Relaxed structures from a DFT study of these cases:
- MoO2Cl2 adsorbed on a full inhibitor layer of aniline (bound by aniline → C6H6N* + ½ H2; 4.5 per nm²) on bare TiN(100)
- the reaction MoO2Cl2 → MoO2Cl2* (between the inhibitors) at a full inhibitor layer of aniline (bound by aniline → C6H6N* + ½ H2; 4.5 per nm²) on bare TiN(100)
- the reaction [C6H6N]* + MoO2Cl2 → Cl* + [C6H6N]MoO2Cl at a full inhibitor layer of aniline (bound by aniline → C6H6N* + ½ H2; 4.5 per nm²) on bare TiN(100)
- MoO2Cl2 adsorbed on a full inhibitor layer of aniline (bound by aniline → C6H6N* + ½ H2; 4.5 per nm²), less one molecule per cell, on bare TiN(100)
- the reaction MoO2Cl2 → MoO2Cl* + Cl* at a full inhibitor layer of aniline (bound by aniline → C6H6N* + ½ H2; 4.5 per nm²), less one molecule per cell, on bare TiN(100)

They can include metastable forms and reference structures, such as a clean host or a free molecule. Learned potentials proposed many of the starting structures, and made any amorphous part.

A slab (C48Cl2H48MoN88O2Ti80), relaxed in r2SCAN+rVV10 with the first 80 atoms held:
269
Lattice="13.3585 0 0 0 13.3585 0 0 0 30" pbc="T T F"
N 0 0 6
N 6.679 0 6
Ti 4.676 0.668 6
Ti 11.355 0.668 6
N 2.672 1.336 6
N 9.351 1.336 6
Ti 0.668 2.004 6
Ti 7.347 2.004 6
N 5.343 2.672 6
N 12.023 2.672 6
Ti 3.34 3.34 6
Ti 10.019 3.34 6
N 1.336 4.008 6
N 8.015 4.008 6
Ti 6.011 4.676 6
Ti 12.691 4.676 6
N 4.008 5.343 6
N 10.687 5.343 6
Ti 2.004 6.011 6
Ti 8.683 6.011 6
N 0 6.679 6
N 6.679 6.679 6
Ti 4.676 7.347 6
Ti 11.355 7.347 6
N 2.672 8.015 6
N 9.351 8.015 6
Ti 0.668 8.683 6
Ti 7.347 8.683 6
N 5.343 9.351 6
N 12.023 9.351 6
Ti 3.34 10.019 6
Ti 10.019 10.019 6
N 1.336 10.687 6
N 8.015 10.687 6
Ti 6.011 11.355 6
Ti 12.691 11.355 6
N 4.008 12.023 6
N 10.687 12.023 6
Ti 2.004 12.691 6
Ti 8.683 12.691 6
Ti 0 0 8.112
Ti 6.679 0 8.112
N 4.676 0.668 8.112
N 11.355 0.668 8.112
Ti 2.672 1.336 8.112
Ti 9.351 1.336 8.112
N 0.668 2.004 8.112
N 7.347 2.004 8.112
Ti 5.343 2.672 8.112
Ti 12.023 2.672 8.112
N 3.34 3.34 8.112
N 10.019 3.34 8.112
Ti 1.336 4.008 8.112
Ti 8.015 4.008 8.112
N 6.011 4.676 8.112
N 12.691 4.676 8.112
Ti 4.008 5.343 8.112
Ti 10.687 5.343 8.112
N 2.004 6.011 8.112
N 8.683 6.011 8.112
Ti 0 6.679 8.112
Ti 6.679 6.679 8.112
N 4.676 7.347 8.112
N 11.355 7.347 8.112
Ti 2.672 8.015 8.112
Ti 9.351 8.015 8.112
N 0.668 8.683 8.112
N 7.347 8.683 8.112
Ti 5.343 9.351 8.112
Ti 12.023 9.351 8.112
N 3.34 10.019 8.112
N 10.019 10.019 8.112
Ti 1.336 10.687 8.112
Ti 8.015 10.687 8.112
N 6.011 11.355 8.112
N 12.691 11.355 8.112
Ti 4.008 12.023 8.112
Ti 10.687 12.023 8.112
N 2.004 12.691 8.112
N 8.683 12.691 8.112
N 0 -0.001 10.249
Ti 4.715 0.641 10.217
Ti 11.375 0.642 10.218
N 2.683 1.329 10.238
N 9.357 1.33 10.243
Ti 0.668 1.995 10.219
Ti 7.351 2.02 10.214
N 5.333 2.682 10.239
N 12.014 2.675 10.24
Ti 3.303 3.357 10.23
Ti 9.987 3.359 10.226
N 8.019 4.009 10.246
Ti 6.054 4.692 10.222
Ti 12.737 4.678 10.215
N 10.69 5.345 10.244
Ti 1.972 6.019 10.243
Ti 8.647 6 10.21
N 6.675 6.686 10.249
Ti 11.392 7.335 10.229
Ti 4.682 7.354 10.22
N 2.673 8.006 10.241
Ti 0.686 8.68 10.227
Ti 7.324 8.688 10.223
N 5.347 9.352 10.249
Ti 9.992 10.042 10.23
N 1.34 10.684 10.247
Ti 6.03 11.345 10.246
Ti 12.716 11.36 10.234
N 10.68 12.023 10.242
Ti 1.981 12.679 10.23
Ti 8.635 12.68 10.222
N 6.681 0.005 10.251
N 1.336 4.001 10.257
N 4.006 5.348 10.254
N 0 6.681 10.254
N 9.355 8.012 10.253
N 12.019 9.357 10.253
N 8.013 10.68 10.263
N 4.011 12.022 10.266
Ti 3.343 10.02 10.363
Ti 2.662 1.344 12.22
Ti 9.351 1.352 12.23
Ti 5.357 2.675 12.219
Ti 12.027 2.659 12.224
Ti 10.685 5.342 12.231
Ti 9.361 8.014 12.224
N 4.695 0.698 12.325
N 11.328 0.675 12.315
N 0.668 1.982 12.292
N 7.353 2.03 12.263
N 6.015 4.666 12.311
N 12.667 4.66 12.319
Ti 3.982 5.34 12.262
N 2.009 5.969 12.31
N 8.707 6.028 12.314
N 4.671 7.321 12.277
N 0.653 8.692 12.283
N 7.374 8.658 12.301
Ti 12.014 9.353 12.253
N 6.015 11.375 12.282
N 12.666 11.355 12.32
Ti 10.674 12.041 12.261
N 2.005 12.709 12.32
N 8.694 12.699 12.316
N 3.345 3.33 12.37
N 10.024 3.339 12.371
N 11.345 7.342 12.367
Ti 2.668 8.024 12.444
N 3.357 10.026 12.357
N 10.015 10.012 12.382
Ti 1.323 10.694 12.435
Ti 4.047 12.083 12.391
Ti 13.317 0 12.514
Ti 6.726 0.06 12.535
Ti 13.342 6.645 12.513
Ti 6.672 6.666 12.492
Ti 8.027 10.657 12.545
Ti 1.337 3.95 12.567
Ti 8.05 3.989 12.576
Ti 5.353 9.329 12.554
H 4.583 4.889 14.296
N 0.178 6.656 14.445
N 6.553 6.753 14.44
O 2.605 8.021 14.38
H 12.872 8.949 14.399
O 5.185 9.411 14.384
Mo 3.308 9.723 14.427
H 11.089 11.692 14.356
N 13.141 0.125 14.457
N 7.045 0.211 14.465
N 1.093 3.765 14.505
N 7.935 4.041 14.497
N 7.66 10.632 14.464
N 1.421 10.827 14.539
H 6.85 11.25 14.519
H 5.165 2.161 14.604
H 7.114 4.63 14.646
H 1.126 7.019 14.601
H 2.684 1.576 14.692
H 1.707 11.787 14.719
H 7.836 12.98 14.72
H 0.548 4.588 14.762
H 7.248 7.379 14.847
Cl 4.103 12.186 14.799
H 0.527 0.691 14.867
H 11.053 5.736 14.889
H 10.285 2.825 14.973
C 4.532 5.583 15.138
H 9.357 8.668 15.115
C 11.082 12.394 15.193
C 12.841 9.549 15.307
C 5.588 6.48 15.375
C 12.186 13.237 15.409
C 0.482 10.487 15.535
C 6.573 0.847 15.592
C 2.167 1.867 15.607
C 5.602 1.856 15.557
C 1.33 2.997 15.62
C 8.493 3.765 15.725
C 12.936 6.47 15.661
C 7.751 9.986 15.671
C 11.626 5.987 15.781
C 9.731 3.12 15.861
H 2.744 4.701 15.876
C 8.697 8.983 15.921
H 9.345 11.482 16.011
C 3.554 5.373 16.099
H 11.189 8.485 16.118
C 10.15 12.173 16.196
C 11.931 9.241 16.304
H 6.143 11.121 16.547
C 5.65 7.079 16.645
H 3.119 0.314 16.723
C 12.32 0.429 16.695
C 5.139 2.438 16.724
H 4.397 3.221 16.671
H 1.285 7.203 16.745
C 6.924 10.394 16.74
C 2.451 1.164 16.772
H 6.873 4.679 16.809
C 0.286 6.79 16.838
H 6.458 7.764 16.848
Cl 3.332 9.618 16.809
C 0.566 11.087 16.793
C 7.052 0.46 16.857
H 13.185 1.039 16.899
C 0.785 3.374 16.869
H 0.126 4.231 16.912
C 7.828 4.175 16.897
H 7.804 13.044 16.903
C 11.041 5.857 17.028
H 1.35 11.812 16.977
C 10.279 2.931 17.117
H 10.018 5.518 17.096
H 11.274 2.526 17.19
C 8.861 8.473 17.203
C 3.632 5.975 17.344
H 9.613 7.718 17.383
C 10.291 12.749 17.45
C 12.009 9.845 17.546
C 4.706 6.818 17.614
C 11.405 0.178 17.696
C 13.024 10.76 17.79
C 6.566 1.023 18.022
C 1.942 1.58 17.995
C 5.599 2.019 17.965
C 1.112 2.699 18.03
C 7.104 9.892 18.014
C 8.358 3.918 18.148
H 2.867 5.782 18.087
C 13.059 6.631 18.078
C 11.749 6.167 18.185
H 9.569 12.54 18.23
C 9.592 3.292 18.27
C 8.088 8.936 18.261
H 11.287 9.598 18.315
H 4.79 7.309 18.577
H 11.564 0.61 18.678
H 6.457 10.236 18.812
H 13.105 11.243 18.757
H 2.195 1.044 18.9
H 5.216 2.48 18.868
H 6.955 0.687 18.977
H 0.695 3.043 18.971
H 7.803 4.222 19.029
H 0.26 6.9 18.967
H 10.034 3.121 19.245
H 11.277 6.053 19.153
H 8.235 8.536 19.257

A slab (C48Cl2H48MoN88O2Ti80), relaxed in r2SCAN+rVV10 with the first 80 atoms held:
269
Lattice="13.3585 0 0 0 13.3585 0 0 0 30" pbc="T T F"
N 0 0 6
N 6.679 0 6
Ti 4.676 0.668 6
Ti 11.355 0.668 6
N 2.672 1.336 6
N 9.351 1.336 6
Ti 0.668 2.004 6
Ti 7.347 2.004 6
N 5.343 2.672 6
N 12.023 2.672 6
Ti 3.34 3.34 6
Ti 10.019 3.34 6
N 1.336 4.008 6
N 8.015 4.008 6
Ti 6.011 4.676 6
Ti 12.691 4.676 6
N 4.008 5.343 6
N 10.687 5.343 6
Ti 2.004 6.011 6
Ti 8.683 6.011 6
N 0 6.679 6
N 6.679 6.679 6
Ti 4.676 7.347 6
Ti 11.355 7.347 6
N 2.672 8.015 6
N 9.351 8.015 6
Ti 0.668 8.683 6
Ti 7.347 8.683 6
N 5.343 9.351 6
N 12.023 9.351 6
Ti 3.34 10.019 6
Ti 10.019 10.019 6
N 1.336 10.687 6
N 8.015 10.687 6
Ti 6.011 11.355 6
Ti 12.691 11.355 6
N 4.008 12.023 6
N 10.687 12.023 6
Ti 2.004 12.691 6
Ti 8.683 12.691 6
Ti 0 0 8.112
Ti 6.679 0 8.112
N 4.676 0.668 8.112
N 11.355 0.668 8.112
Ti 2.672 1.336 8.112
Ti 9.351 1.336 8.112
N 0.668 2.004 8.112
N 7.347 2.004 8.112
Ti 5.343 2.672 8.112
Ti 12.023 2.672 8.112
N 3.34 3.34 8.112
N 10.019 3.34 8.112
Ti 1.336 4.008 8.112
Ti 8.015 4.008 8.112
N 6.011 4.676 8.112
N 12.691 4.676 8.112
Ti 4.008 5.343 8.112
Ti 10.687 5.343 8.112
N 2.004 6.011 8.112
N 8.683 6.011 8.112
Ti 0 6.679 8.112
Ti 6.679 6.679 8.112
N 4.676 7.347 8.112
N 11.355 7.347 8.112
Ti 2.672 8.015 8.112
Ti 9.351 8.015 8.112
N 0.668 8.683 8.112
N 7.347 8.683 8.112
Ti 5.343 9.351 8.112
Ti 12.023 9.351 8.112
N 3.34 10.019 8.112
N 10.019 10.019 8.112
Ti 1.336 10.687 8.112
Ti 8.015 10.687 8.112
N 6.011 11.355 8.112
N 12.691 11.355 8.112
Ti 4.008 12.023 8.112
Ti 10.687 12.023 8.112
N 2.004 12.691 8.112
N 8.683 12.691 8.112
N 0.002 0.007 10.248
Ti 4.699 0.622 10.213
Ti 11.378 0.652 10.208
N 2.682 1.332 10.232
N 9.357 1.327 10.229
Ti 0.67 1.994 10.218
Ti 7.351 2.005 10.223
N 5.338 2.674 10.242
N 12.019 2.681 10.234
Ti 3.304 3.35 10.215
Ti 9.988 3.356 10.213
Ti 6.062 4.699 10.224
Ti 12.748 4.686 10.223
N 10.689 5.342 10.242
Ti 1.975 6.027 10.242
Ti 8.643 6.002 10.215
Ti 11.386 7.327 10.209
Ti 4.664 7.361 10.229
N 9.347 8.01 10.233
Ti 0.7 8.662 10.245
Ti 7.314 8.688 10.245
N 12.026 9.354 10.241
Ti 9.984 10.031 10.206
Ti 6.028 11.362 10.244
Ti 12.719 11.379 10.216
N 4.009 12.021 10.246
N 10.678 12.023 10.238
Ti 1.991 12.687 10.226
Ti 8.631 12.678 10.219
N 6.677 0.001 10.26
N 1.342 4.006 10.254
N 8.017 4.002 10.251
N 4.01 5.347 10.255
N 0.002 6.683 10.264
N 6.669 6.687 10.259
N 2.675 8.018 10.279
N 5.345 9.355 10.253
N 1.343 10.682 10.261
N 8.01 10.68 10.259
Ti 3.352 10.025 10.389
Ti 2.658 1.337 12.231
Ti 9.353 1.34 12.21
Ti 5.358 2.674 12.208
Ti 12.027 2.67 12.214
Ti 4.001 5.329 12.231
Ti 10.675 5.341 12.226
Ti 9.353 8.021 12.214
Ti 12.008 9.326 12.209
Ti 10.693 12.022 12.226
N 4.658 0.689 12.305
N 11.316 0.671 12.297
N 0.671 2.007 12.317
N 7.357 2.012 12.303
N 3.371 3.331 12.311
N 10.048 3.323 12.315
N 12.689 4.67 12.33
N 2.008 5.987 12.344
N 8.702 6.006 12.315
N 4.641 7.324 12.303
N 11.318 7.35 12.297
N 0.638 8.683 12.344
N 7.386 8.669 12.321
N 10.047 10.003 12.315
N 6.051 11.392 12.32
N 12.669 11.376 12.312
N 1.992 12.721 12.293
N 8.699 12.69 12.321
N 6.011 4.669 12.355
Ti 5.359 9.347 12.44
N 3.341 10.036 12.376
Ti 1.276 10.757 12.383
Ti 8.072 3.995 12.543
Ti 13.311 6.635 12.544
Ti 2.673 7.987 12.529
Ti 13.31 0.052 12.554
Ti 1.391 3.991 12.557
Ti 6.66 6.629 12.551
Ti 8.072 10.683 12.563
Ti 4.011 12.061 12.56
Ti 6.669 13.341 12.614
H 3.226 1.756 14.279
H 8.955 8.065 14.314
H 7.07 1.273 14.441
H 9.428 1.563 14.426
O 5.39 9.335 14.383
Mo 3.69 10.007 14.44
O 3.994 11.921 14.368
N 6.68 0.331 14.518
N 13.147 0.353 14.479
N 1.551 3.91 14.503
N 8.274 4.028 14.492
N 6.529 6.748 14.482
N 13.035 6.683 14.492
H 1.55 8.747 14.502
N 8.257 10.683 14.513
H 11.75 11.42 14.476
H 12.172 4.124 14.551
H 6.724 7.736 14.654
N 2.423 8.245 14.672
H 0.359 1.139 14.787
H 7.933 4.929 14.823
H 13.305 7.606 14.825
Cl 1.261 10.949 14.774
H 5.417 4.328 14.855
H 1.165 4.755 14.923
H 8.005 11.598 14.886
C 2.714 1.875 15.234
C 9.009 8.498 15.307
C 9.247 1.983 15.414
C 11.854 11.89 15.449
C 1.937 3.025 15.488
C 12.082 4.654 15.49
C 8.587 9.822 15.531
C 8.702 3.271 15.558
H 3.271 5.853 15.615
C 12.468 6.006 15.557
C 12.566 13.097 15.563
C 6.113 6.197 15.675
C 5.576 4.9 15.764
C 6.352 0.173 15.859
H 6.117 11.391 15.859
H 3.589 0.072 15.982
C 2.233 7.688 15.98
H 9.667 6.631 16.114
C 3.018 0.957 16.233
H 6.442 2.283 16.204
C 2.749 6.457 16.346
C 9.361 7.646 16.34
H 9.945 0.191 16.352
C 9.558 1.191 16.508
H 10.993 10.22 16.458
C 6.127 12.291 16.457
H 11.458 2.916 16.56
C 11.709 3.966 16.632
C 11.455 11.19 16.576
C 6.288 1.318 16.666
H 1.119 9.396 16.676
C 1.544 3.235 16.825
C 12.316 6.655 16.794
H 6.581 7.969 16.802
Cl 3.92 10.087 16.795
C 12.748 0.264 16.854
C 8.557 3.754 16.875
C 6.249 6.939 16.864
H 12.513 7.717 16.851
C 1.536 8.435 16.942
C 8.533 10.235 16.879
H 13.27 1.206 16.959
H 4.796 3.376 17.041
C 5.258 4.354 16.997
H 8.161 4.753 17.024
H 0.957 4.112 17.059
H 8.248 11.255 17.097
C 2.609 1.188 17.54
C 2.607 6.007 17.656
C 9.293 8.079 17.658
C 9.377 1.679 17.796
C 1.897 2.349 17.828
C 11.675 11.706 17.848
C 5.93 12.21 17.831
C 11.68 4.6 17.869
H 3.003 5.042 17.922
C 11.963 5.958 17.934
C 8.863 9.378 17.913
C 6.068 1.233 18.025
C 8.884 2.969 17.964
C 12.311 12.939 17.973
C 5.975 6.366 18.092
C 5.502 5.061 18.17
C 1.425 7.995 18.248
H 2.855 0.473 18.314
H 5.783 11.235 18.274
H 9.551 7.406 18.465
H 9.607 1.054 18.649
H 6.042 2.14 18.617
C 1.968 6.774 18.617
C 5.907 13.347 18.625
H 11.36 11.151 18.723
H 1.578 2.556 18.845
H 11.415 4.043 18.759
H 11.913 6.486 18.879
H 8.798 9.739 18.934
H 12.486 0.008 18.955
H 8.739 3.371 18.961
H 6.108 6.955 18.992
H 0.905 8.614 18.971
H 5.261 4.62 19.13
H 1.883 6.413 19.635
H 5.753 13.266 19.695

A slab (C42ClH42N87Ti80), relaxed in r2SCAN+rVV10 with the first 80 atoms held:
252
Lattice="13.3585 0 0 0 13.3585 0 0 0 30" pbc="T T F"
N 0 0 6
N 6.679 0 6
Ti 4.676 0.668 6
Ti 11.355 0.668 6
N 2.672 1.336 6
N 9.351 1.336 6
Ti 0.668 2.004 6
Ti 7.347 2.004 6
N 5.343 2.672 6
N 12.023 2.672 6
Ti 3.34 3.34 6
Ti 10.019 3.34 6
N 1.336 4.008 6
N 8.015 4.008 6
Ti 6.011 4.676 6
Ti 12.691 4.676 6
N 4.008 5.343 6
N 10.687 5.343 6
Ti 2.004 6.011 6
Ti 8.683 6.011 6
N 0 6.679 6
N 6.679 6.679 6
Ti 4.676 7.347 6
Ti 11.355 7.347 6
N 2.672 8.015 6
N 9.351 8.015 6
Ti 0.668 8.683 6
Ti 7.347 8.683 6
N 5.343 9.351 6
N 12.023 9.351 6
Ti 3.34 10.019 6
Ti 10.019 10.019 6
N 1.336 10.687 6
N 8.015 10.687 6
Ti 6.011 11.355 6
Ti 12.691 11.355 6
N 4.008 12.023 6
N 10.687 12.023 6
Ti 2.004 12.691 6
Ti 8.683 12.691 6
Ti 0 0 8.112
Ti 6.679 0 8.112
N 4.676 0.668 8.112
N 11.355 0.668 8.112
Ti 2.672 1.336 8.112
Ti 9.351 1.336 8.112
N 0.668 2.004 8.112
N 7.347 2.004 8.112
Ti 5.343 2.672 8.112
Ti 12.023 2.672 8.112
N 3.34 3.34 8.112
N 10.019 3.34 8.112
Ti 1.336 4.008 8.112
Ti 8.015 4.008 8.112
N 6.011 4.676 8.112
N 12.691 4.676 8.112
Ti 4.008 5.343 8.112
Ti 10.687 5.343 8.112
N 2.004 6.011 8.112
N 8.683 6.011 8.112
Ti 0 6.679 8.112
Ti 6.679 6.679 8.112
N 4.676 7.347 8.112
N 11.355 7.347 8.112
Ti 2.672 8.015 8.112
Ti 9.351 8.015 8.112
N 0.668 8.683 8.112
N 7.347 8.683 8.112
Ti 5.343 9.351 8.112
Ti 12.023 9.351 8.112
N 3.34 10.019 8.112
N 10.019 10.019 8.112
Ti 1.336 10.687 8.112
Ti 8.015 10.687 8.112
N 6.011 11.355 8.112
N 12.691 11.355 8.112
Ti 4.008 12.023 8.112
Ti 10.687 12.023 8.112
N 2.004 12.691 8.112
N 8.683 12.691 8.112
Ti 4.699 0.651 10.226
Ti 11.383 0.653 10.222
N 2.678 1.331 10.242
N 9.358 1.331 10.242
Ti 0.67 1.998 10.233
Ti 7.348 2.003 10.233
N 5.336 2.677 10.245
N 12.017 2.679 10.244
Ti 3.309 3.354 10.232
Ti 9.99 3.354 10.228
Ti 6.052 4.681 10.225
Ti 12.735 4.688 10.231
N 10.687 5.343 10.25
Ti 1.968 6 10.224
Ti 8.646 6.008 10.222
Ti 4.699 7.326 10.214
Ti 11.369 7.332 10.226
N 2.68 8.01 10.246
N 9.357 8.009 10.245
Ti 0.667 8.668 10.216
Ti 7.358 8.684 10.226
N 5.342 9.357 10.236
N 12.018 9.357 10.239
Ti 3.317 10.038 10.225
Ti 9.992 10.031 10.221
Ti 6.054 11.372 10.223
Ti 12.73 11.37 10.227
N 4.006 12.024 10.247
N 10.686 12.024 10.244
Ti 1.964 12.691 10.224
Ti 8.643 12.688 10.223
N -0.001 0.004 10.256
N 6.678 0.009 10.259
N 1.337 4 10.257
N 8.018 4.002 10.253
N 4.008 5.34 10.255
N 6.678 6.685 10.252
N 13.355 6.681 10.255
N 1.337 10.68 10.268
N 8.019 10.685 10.251
Ti 2.66 1.335 12.237
Ti 9.34 1.343 12.231
Ti 5.352 2.668 12.23
Ti 12.031 2.658 12.228
Ti 10.683 5.351 12.241
Ti 2.678 8.026 12.235
Ti 5.351 9.344 12.214
Ti 12.033 9.339 12.219
Ti 3.997 12.02 12.242
Ti 10.69 12.029 12.24
N 4.651 0.669 12.336
N 11.33 0.67 12.332
N 0.668 1.995 12.329
N 7.35 2.004 12.338
N 3.354 3.333 12.345
N 10.038 3.337 12.345
N 6.001 4.675 12.333
N 12.684 4.685 12.339
Ti 4.006 5.346 12.26
N 2.022 6.014 12.331
N 8.689 6.021 12.328
N 11.33 7.349 12.333
N 4.652 7.354 12.296
Ti 9.338 8.029 12.26
N 0.668 8.667 12.277
N 7.351 8.69 12.305
N 3.364 10.011 12.338
N 10.043 10.022 12.322
N 6.006 11.359 12.323
N 12.686 11.352 12.329
N 2.014 12.685 12.342
N 8.696 12.698 12.332
Ti 1.347 10.678 12.445
Ti 1.357 4 12.537
Ti 8.039 4.005 12.529
Ti 6.667 6.666 12.482
Ti 13.346 6.687 12.517
Ti 8.045 10.696 12.509
Ti 6.648 13.351 12.524
Ti 13.334 13.34 12.564
H 3.008 1.896 14.445
N 6.466 6.864 14.432
H 9.905 8.697 14.353
H 4.749 11.479 14.413
N 6.604 0.09 14.504
N 13.248 0.09 14.504
H 9.625 1.935 14.471
N 1.303 3.968 14.494
N 8.031 4.096 14.489
N 13.327 6.953 14.481
N 8.04 10.615 14.472
H 11.474 11.402 14.455
H 11.873 4.707 14.626
H 6.929 7.719 14.733
H 0.494 7.793 14.729
H 0.575 0.763 14.849
H 0.864 4.821 14.834
H 7.601 4.979 14.782
Cl 1.324 10.335 14.783
H 7.284 0.766 14.853
H 7.534 11.394 14.886
C 9.151 8.557 15.13
H 5.479 4.525 15.166
C 5.306 6.669 15.162
C 2.504 2.058 15.398
C 9.18 2.172 15.436
H 4.855 8.767 15.375
C 8.222 9.595 15.367
C 4.927 11.91 15.396
C 11.615 11.877 15.423
C 1.627 3.149 15.542
C 11.913 5.279 15.548
C 4.879 5.372 15.483
C 8.375 3.323 15.563
C 12.663 6.473 15.585
C 4.535 7.755 15.617
C 5.904 12.913 15.558
C 12.556 12.913 15.563
H 9.999 6.715 15.807
C 9.277 7.492 16.013
H 3.589 0.479 16.336
C 3.795 5.182 16.331
H 3.486 10.629 16.304
H 10.177 0.545 16.398
C 3.412 7.549 16.404
H 10.261 10.536 16.391
C 2.905 1.3 16.488
C 9.552 1.416 16.538
C 10.961 11.349 16.527
C 4.25 11.374 16.483
H 10.783 3.832 16.646
C 7.479 9.537 16.566
H 3.554 4.18 16.653
C 11.317 4.772 16.696
H 2.825 8.401 16.733
C 1.152 3.418 16.845
C 3.046 6.26 16.785
C 12.743 7.153 16.819
H 6.779 10.336 16.785
C 12.79 0.04 16.865
C 7.954 3.666 16.867
H 13.292 8.089 16.861
C 6.168 13.339 16.878
H 0.143 0.845 16.996
H 6.911 0.754 17.036
H 0.48 4.254 16.991
H 7.332 4.546 16.992
C 8.5 7.429 17.161
H 2.19 6.1 17.429
C 7.616 8.47 17.437
C 2.453 1.604 17.766
C 9.141 1.784 17.814
H 8.608 6.593 17.841
C 4.535 11.799 17.775
C 11.213 11.835 17.805
C 1.572 2.672 17.931
C 11.421 5.448 17.906
C 8.338 2.915 17.964
C 12.131 6.647 17.952
C 5.505 12.785 17.958
C 12.137 12.866 17.961
H 7.013 8.448 18.338
H 2.78 1.013 18.612
H 4.007 11.376 18.62
H 9.44 1.194 18.671
H 10.699 11.412 18.659
H 10.953 5.045 18.796
H 1.203 2.927 18.918
H 12.207 7.197 18.884
H 12.349 13.266 18.947
H 8.003 3.214 18.951
H 5.741 13.137 18.956
